Relaxed surfaces of AlAgO2 (Pna21)

Miller indices refer to the conventional cell with roughly a = 5.5 Å, b = 7.0 Å, c = 5.4 Å. A slab's termination, or an adsorbate's site, needn't be the most stable one. Unless it was free, the lattice is the bulk crystal's, which may come from another functional.

A (110) slab (24 Ag, 24 Al and 48 O atoms), relaxed in r2SCAN with the first 34 atoms held:
96
Lattice="8.8131 0 0 0 10.8355 0 0 0 27.1973" pbc="T T F"
Ag 8.791 5.411 11.466
Ag 8.791 10.829 11.466
O 8.804 3.053 11.919
O 8.804 8.47 11.919
Al 7.077 2.704 11.988
Al 7.077 8.122 11.988
O 6.876 1 12.37
O 6.876 6.418 12.37
Al 3.096 5.413 12.537
Al 3.096 10.831 12.537
O 2.676 3.709 12.637
O 2.676 9.127 12.637
O 1.718 1 12.951
O 1.718 6.418 12.951
Al 1.298 2.704 13.051
Al 1.298 8.122 13.051
O 6.331 3.709 13.218
O 6.331 9.127 13.218
Al 6.129 5.413 13.6
Al 6.129 10.831 13.6
O 4.402 0.344 13.669
O 4.402 5.761 13.669
Ag 4.416 2.702 14.122
Ag 4.416 8.12 14.122
Ag 0.362 5.411 14.579
Ag 0.362 10.829 14.579
O 0.798 3.053 14.706
O 0.798 8.47 14.706
O 6.897 0.344 15.148
O 6.897 5.761 15.148
Ag 7.333 2.702 15.275
Ag 7.333 8.12 15.275
Ag 3.28 5.411 15.732
Ag 3.28 10.829 15.732
Ag 5.436 5.409 7.587
O 5.527 3.176 7.661
O 5.518 8.554 7.657
O 3.498 6.524 8.047
O 3.54 1.053 8.075
Al 3.968 2.659 8.096
Al 3.957 8.161 8.094
O 8.25 3.707 8.374
O 7.288 6.497 8.399
O 8.283 9.15 8.362
O 7.164 1.027 8.615
Al 6.853 2.727 8.728
Al 8.485 5.344 8.691
Al 6.867 8.191 8.666
Al 8.455 10.789 8.688
O 2.936 3.823 8.784
O 2.885 9.217 8.862
Al 2.814 0.078 9.287
Al 2.821 5.495 9.29
O 1.102 0.503 9.378
O 1.117 5.894 9.393
Ag 1.176 2.823 9.938
Ag 1.116 8.245 9.94
O 6.32 3.046 10.407
O 6.358 8.391 10.38
Ag 5.872 10.794 10.353
Ag 5.906 5.39 10.466
O 3.58 0.343 10.859
O 3.588 5.767 10.852
Ag 4.084 2.67 11.143
Ag 4.111 8.137 11.134
O 3.249 3.033 16.195
O 3.241 8.506 16.237
Al 1.516 2.697 16.297
Al 1.518 8.125 16.293
O 1.296 6.413 16.618
O 1.197 0.997 16.651
Al 6.325 0.007 16.763
O 5.947 3.691 16.842
Al 6.345 5.409 16.819
O 5.944 9.125 16.788
O 4.945 0.983 17.087
O 4.951 6.411 17.073
Al 4.587 2.677 17.323
Al 4.61 8.091 17.284
O 0.676 9.149 17.437
O 0.718 3.729 17.454
Al 0.541 5.423 17.893
O 7.634 5.765 17.938
Al 0.481 10.823 17.924
O 7.53 0.292 18.049
Ag 7.695 2.613 18.15
Ag 7.747 7.953 18.189
O 4.277 2.944 19.032
O 4.416 8.469 19.03
Ag 2.701 1.67 19.415
Ag 2.872 4.397 19.35
Ag 2.831 7.109 19.442
Ag 2.861 9.822 19.358
Ag 6.009 9.99 19.393
O 1.215 0.245 19.499
O 1.301 5.742 19.452

A (100) slab (8 Ag, 8 Al and 16 O atoms), relaxed in r2SCAN:
32
Lattice="5.4177 0 0 0 6.9694 0 0 0 23.8025" pbc="T T F"
O 5.044 5.861 7.198
Ag 5.216 0.93 7.604
O 4.482 3.019 7.62
Ag 2.83 6.124 7.55
O 1.737 4.059 7.881
Al 2.834 2.778 7.976
Al 0.024 4.448 8.082
O 2.312 1.282 8.597
O 5.079 4.617 9.832
Al 2.701 0.79 10.258
O 4.407 0.429 10.41
Ag 2.737 4.342 10.462
Ag 5.377 2.484 10.674
O 1.715 6.385 10.7
Al 5.413 6.033 10.832
O 2.334 2.191 11.272
O 5.043 5.675 12.53
Al 2.704 2.548 12.97
O 4.424 2.901 13.102
Ag 2.668 5.968 13.129
Ag 0.028 0.857 13.341
O 1.698 3.914 13.392
Al 5.41 4.274 13.545
O 2.37 1.132 13.971
O 5.021 4.766 15.205
Al 2.733 0.963 15.721
Al 0.125 6.263 15.826
O 4.445 0.575 15.921
Ag 2.507 4.415 16.198
O 1.774 6.503 16.182
Ag 0.122 2.639 16.252
O 2.335 2.376 16.604

A (110) slab (12 Ag, 12 Al and 24 O atoms), relaxed in r2SCAN with the first 18 atoms held:
48
Lattice="5.4177 0 0 0 8.8131 0 0 0 26.7437" pbc="T T F"
Ag 0.007 8.791 11.012
Al 2.713 7.077 11.534
O 2.365 8.804 11.466
O 4.418 6.876 11.916
Al 0.004 3.096 12.084
O 1.709 2.676 12.183
O 4.418 1.718 12.498
Al 2.713 1.298 12.597
O 1.709 6.331 12.765
Al 0.004 6.129 13.146
O 5.074 4.402 13.215
Ag 2.716 4.416 13.669
Ag 0.007 0.362 14.125
O 2.365 0.798 14.252
O 5.074 6.897 14.695
Ag 2.716 7.333 14.821
Ag 0.007 3.28 15.278
O 2.365 3.293 15.732
O 2.193 5.522 7.259
O 4.297 3.478 7.634
Al 2.696 3.97 7.608
O 1.725 8.267 7.958
O 4.377 7.189 8.195
Al 0.074 8.446 8.221
Al 2.666 6.826 8.266
O 1.606 2.931 8.42
Al 5.328 2.815 8.826
O 4.977 1.084 8.965
Ag 2.631 1.151 9.429
Ag 0.005 5.812 9.769
O 2.362 6.325 9.978
O 5.056 3.568 10.418
Ag 2.695 4.082 10.592
Al 2.706 1.547 15.82
O 4.399 1.258 16.219
Al 0 6.355 16.31
O 1.722 5.979 16.4
O 4.448 4.976 16.712
Al 2.751 4.618 16.844
O 1.679 0.752 17.008
Al 0 0.544 17.479
O 5.13 7.58 17.588
Ag 2.854 7.783 17.687
O 2.374 4.405 18.587
Ag 0.957 2.915 18.921
Ag 0.778 5.952 18.926
Ag 3.67 2.754 19.027
O 5.112 1.262 19.053

A (011) slab (12 Ag, 12 Al and 24 O atoms), relaxed in r2SCAN with the first 16 atoms held:
48
Lattice="5.3942 0 0 0 8.8275 0 0 0 26.1508" pbc="T T F"
Ag 2.408 1.254 11.477
Ag 0.289 5.668 11.477
O 2.866 3.505 11.952
O 5.225 7.919 11.952
Ag 5.106 2.518 12.46
Ag 2.986 6.932 12.46
O 2.042 0.018 13.503
O 0.656 4.431 13.503
Al 2.35 3.949 13.569
Al 0.347 8.362 13.569
O 4.739 0.86 14.158
O 3.353 5.274 14.158
Al 3.044 0.915 14.642
Al 5.047 5.329 14.642
O 2.528 2.592 14.673
O 0.169 7.006 14.673
Ag 0.607 0.418 7.552
O 5.256 2.398 7.628
Ag 2.09 4.832 7.552
O 2.835 6.812 7.628
Ag 3.211 1.558 8.158
Ag 4.88 5.972 8.158
O 2.025 3.349 9.236
O 0.672 7.763 9.236
Al 0.32 2.858 9.257
Al 2.377 7.272 9.257
O 4.725 4.205 9.838
O 3.367 8.619 9.838
O 0.168 1.522 10.416
Al 3.046 4.255 10.377
O 2.53 5.936 10.416
Al 5.045 8.669 10.377
Ag 0.276 2.393 15.683
Ag 2.421 6.807 15.683
O 2.81 0.185 16.226
O 5.281 4.599 16.226
Ag 2.946 3.614 16.743
Ag 5.145 8.028 16.743
O 0.616 1.081 17.791
O 2.081 5.495 17.791
Al 2.321 0.627 17.89
Al 0.376 5.041 17.89
O 3.304 1.975 18.378
O 4.787 6.389 18.378
Al 4.967 2.216 18.532
Al 3.124 6.63 18.532
O 0.181 3.709 18.952
O 2.516 8.122 18.952

A (210) slab (20 Ag, 20 Al and 40 O atoms), relaxed in r2SCAN with the first 26 atoms held:
80
Lattice="5.4177 0 0 0 14.9462 0 0 0 26.3815" pbc="T T F"
Al 2.713 5.235 11.611
O 4.418 5.666 11.636
O 1.709 6.674 11.608
Al 0.004 7.105 11.632
Al 2.713 11.078 12.242
Ag 0.007 12.869 12.231
O 4.418 10.775 12.55
O 5.074 1.556 12.704
O 2.365 12.753 12.669
Ag 0.007 3.903 12.809
Ag 2.716 1.938 12.95
O 2.365 4.284 13.054
O 5.074 8.034 13.089
O 1.709 10.011 13.208
Ag 2.716 7.917 13.528
Al 0.004 9.709 13.517
O 1.709 0.174 14.123
Al 0.004 0.605 14.148
Al 2.713 13.682 14.126
O 4.418 14.113 14.151
Ag 0.007 6.37 14.746
Al 2.713 4.578 14.757
O 4.418 4.276 15.066
O 2.365 6.253 15.185
O 5.074 10.003 15.219
Ag 0.007 12.349 15.324
O 4.51 8.727 7.482
Ag 0.118 10.795 7.528
O 5.151 14.41 7.573
Ag 3.729 0.931 7.673
Ag 1.029 1.062 7.668
Al 2.864 9.058 7.682
O 2.395 10.695 7.698
O 2.433 2.512 8.028
O 5.041 5.957 8.084
O 1.756 7.859 8.117
Ag 2.851 5.696 8.431
Al 0.041 7.575 8.45
Al 2.718 11.718 9.108
O 4.421 12.125 9.138
Al 0.014 13.572 9.09
Ag 5.264 4.214 9.224
O 1.677 13.08 9.209
Al 2.689 2.696 9.765
O 4.393 2.405 10.142
O 2.233 4.319 10.212
O 5.124 8.051 10.16
Ag 0.031 10.356 10.341
Ag 2.769 8.378 10.503
O 2.415 10.702 10.55
O 5.079 14.537 10.557
O 1.713 1.592 10.748
Ag 2.742 14.457 10.732
Al 0.002 1.277 10.986
Ag 2.694 10.436 15.325
O 5.092 1.529 15.62
O 2.387 12.839 15.683
O 1.732 3.525 15.784
Ag 2.731 1.469 15.871
Al 0.031 3.227 15.99
Al 2.638 7.142 16.686
O 4.323 7.645 16.717
O 1.655 8.613 16.661
Al 5.374 9.026 16.664
Ag 0.047 14.825 17.112
Al 2.72 13.136 17.388
O 5.05 3.285 17.741
Ag 0.087 6.05 17.838
O 4.405 12.914 17.836
O 2.359 14.808 17.848
Ag 3.28 4.483 18.059
O 2.202 6.226 18.114
Ag 2.771 9.966 18.138
O 5.057 10.051 18.083
Al 0.113 11.676 18.122
O 1.738 12.074 18.379
Al 2.931 1.035 18.94
Al 0.217 2.246 18.951
O 1.833 2.225 19.425
O 4.519 1.106 19.515

A (210) slab (40 Ag, 40 Al and 80 O atoms), relaxed in r2SCAN with the first 52 atoms held:
160
Lattice="5.4177 0 0 0 29.8923 0 0 0 27.0045" pbc="T T F"
O 1.709 10.011 11.316
O 1.709 24.957 11.316
Ag 2.716 7.917 11.636
Al 0.004 9.709 11.624
Ag 2.716 22.864 11.636
Al 0.004 24.655 11.624
O 1.709 0.174 12.231
Al 2.713 13.682 12.234
O 1.709 15.12 12.231
Al 2.713 28.628 12.234
Al 0.004 0.605 12.255
O 4.418 14.113 12.258
Al 0.004 15.552 12.255
O 4.418 29.059 12.258
Al 2.713 4.578 12.865
Ag 0.007 6.37 12.854
Al 2.713 19.524 12.865
Ag 0.007 21.316 12.854
O 4.418 4.276 13.173
O 4.418 19.222 13.173
O 2.365 6.253 13.292
O 5.074 10.003 13.327
O 2.365 21.199 13.292
O 5.074 24.949 13.327
Ag 0.007 12.349 13.432
Ag 0.007 27.295 13.432
Ag 2.716 10.384 13.573
Ag 2.716 25.331 13.573
O 5.074 1.534 13.712
O 2.365 12.731 13.677
O 5.074 16.481 13.712
O 2.365 27.677 13.677
O 1.709 3.512 13.831
O 1.709 18.458 13.831
Al 0.004 3.209 14.14
Al 0.004 18.156 14.14
Ag 2.716 1.418 14.151
Ag 2.716 16.364 14.151
Al 2.713 7.182 14.749
O 1.709 8.621 14.746
Al 2.713 22.128 14.749
O 1.709 23.567 14.746
O 4.418 7.613 14.774
Al 0.004 9.052 14.771
O 4.418 22.559 14.774
Al 0.004 23.998 14.771
Al 2.713 13.024 15.38
Ag 0.007 14.816 15.369
Al 2.713 27.971 15.38
Ag 0.007 29.762 15.369
O 4.418 12.722 15.689
O 4.418 27.668 15.689
O 1.848 28.174 6.906
O 4.57 27.062 6.991
Al 2.951 27.008 7.443
Al 0.255 28.248 7.466
O 4.513 2.281 8.053
O 4.481 17.163 8.099
Ag 0.124 4.464 8.159
O 5.161 7.908 8.197
Ag 0.098 19.184 8.21
Al 2.884 2.668 8.291
O 2.396 4.283 8.312
Ag 3.747 9.406 8.256
Ag 1.043 9.529 8.272
Al 2.835 17.489 8.306
O 2.377 19.136 8.307
O 4.953 22.992 8.276
Ag 0.638 24.705 8.314
Ag 2.837 23.103 8.534
O 1.776 1.426 8.637
O 2.449 10.99 8.63
O 2.354 25.956 8.636
O 5.128 29.432 8.562
O 5.007 14.39 8.681
O 1.721 16.306 8.743
Al 0.076 1.211 9.029
Ag 2.824 14.07 9.031
Al 0.01 15.995 9.067
Ag 2.823 29.378 9.289
Al 2.721 5.291 9.749
Al 0.016 7.125 9.734
Al 2.687 20.159 9.715
O 4.382 20.602 9.73
O 1.644 21.563 9.685
Al 5.372 22.057 9.703
O 4.43 5.651 9.775
Ag 5.278 12.633 9.823
O 1.674 6.624 9.891
Al 2.7 11.134 10.373
Al 2.738 26.007 10.389
Ag 0.027 27.753 10.499
O 4.438 25.722 10.616
O 5.122 1.482 10.73
O 4.395 10.827 10.767
O 2.235 12.747 10.848
O 5.102 16.491 10.777
O 2.381 27.712 10.758
Ag 0.039 3.905 11.001
Ag 5.414 18.784 11.013
Ag 2.763 16.817 11.118
Ag 2.774 1.947 11.219
O 2.424 4.209 11.156
O 5.047 8.028 11.215
O 2.373 19.198 11.164
O 5.079 22.975 11.194
O 5.133 3.578 15.848
Ag 0.065 5.84 15.786
O 2.37 14.704 15.81
O 5.082 18.481 15.841
O 2.338 29.652 15.789
Ag 0.054 20.863 15.887
Ag 2.748 3.882 16.003
Ag 2.705 18.896 15.992
O 5.09 9.968 16.246
O 2.393 21.188 16.228
O 4.944 24.933 16.157
O 1.686 26.853 16.238
O 2.413 6.305 16.275
O 1.729 11.957 16.389
Ag 2.736 9.927 16.505
Al 0.03 11.673 16.616
Al 5.409 26.546 16.631
O 4.383 1.164 17.114
O 1.721 2.137 17.23
Ag 2.569 25.047 17.181
Al 2.725 0.662 17.271
Al 0.012 2.497 17.255
Al 2.663 15.622 17.302
O 4.353 16.117 17.319
O 1.673 17.078 17.275
Al 5.396 17.521 17.29
Ag 0.114 8.302 17.715
Al 2.719 21.684 17.937
Al 2.785 6.576 17.976
Ag 0.115 23.61 17.974
O 4.43 21.373 18.261
O 2.298 23.29 18.324
O 4.485 6.361 18.368
O 2.42 8.248 18.443
O 5.063 11.724 18.369
O 5.158 26.69 18.374
Ag 0.128 14.577 18.471
O 5.105 3.504 18.693
Al 0.175 5.119 18.713
Ag 3.347 12.974 18.691
O 2.244 14.687 18.729
O 5.086 18.544 18.697
Al 0.127 20.191 18.699
Ag 3.752 28.151 18.732
Ag 1.038 28.274 18.748
Ag 2.833 3.324 18.846
Ag 2.806 18.495 18.795
O 2.452 29.771 18.808
O 1.772 20.517 18.905
O 1.805 5.506 18.951
Al 2.964 9.432 19.538
Al 0.242 10.672 19.562
O 1.861 10.618 20.013
O 4.557 9.506 20.098
